Relaxed crystal structures

Rb2MgH4 (I4/mmm), relaxed in HSE06:
{"group": "I4/mmm", "cell": {"a": 4.154, "c": 14.179}, "sites": [["Rb", "4e", 0, 0, 0.3567], ["Mg", "2a", 0, 0, 0], ["H", "4c", 0, 0.5, 0], ["H", "4e", 0, 0, 0.1401]]}

Ba2MgH2O2 (I4/mmm), relaxed in HSE06:
{"group": "I4/mmm", "cell": {"a": 4.103, "c": 13.912}, "sites": [["Ba", "4e", 0, 0, 0.3763], ["Mg", "2a", 0, 0, 0], ["O", "4c", 0, 0.5, 0], ["H", "4e", 0, 0, 0.167]]}

Sr2MgH2O2 (I4/mmm), relaxed in HSE06:
{"group": "I4/mmm", "cell": {"a": 3.999, "c": 12.896}, "sites": [["Sr", "4e", 0, 0, 0.3774], ["Mg", "2a", 0, 0, 0], ["O", "4c", 0, 0.5, 0], ["H", "4e", 0, 0, 0.1778]]}

Cs2CaH4 (I4/mmm), relaxed in HSE06:
{"group": "I4/mmm", "cell": {"a": 4.604, "c": 15.564}, "sites": [["Cs", "4e", 0, 0, 0.3524], ["Ca", "2a", 0, 0, 0], ["H", "4c", 0, 0.5, 0], ["H", "4e", 0, 0, 0.1481]]}

Na2MgH4 (I4/mmm), relaxed in HSE06:
{"group": "I4/mmm", "cell": {"a": 3.781, "c": 12.049}, "sites": [["Na", "4e", 0, 0, 0.351], ["Mg", "2a", 0, 0, 0], ["H", "4c", 0, 0.5, 0], ["H", "4e", 0, 0, 0.1645]]}

Cs2MgH2F2 (I4/mmm), relaxed in HSE06:
{"group": "I4/mmm", "cell": {"a": 4.256, "c": 14.855}, "sites": [["Cs", "4e", 0, 0, 0.3526], ["Mg", "2a", 0, 0, 0], ["H", "4c", 0, 0.5, 0], ["F", "4e", 0, 0, 0.1327]]}
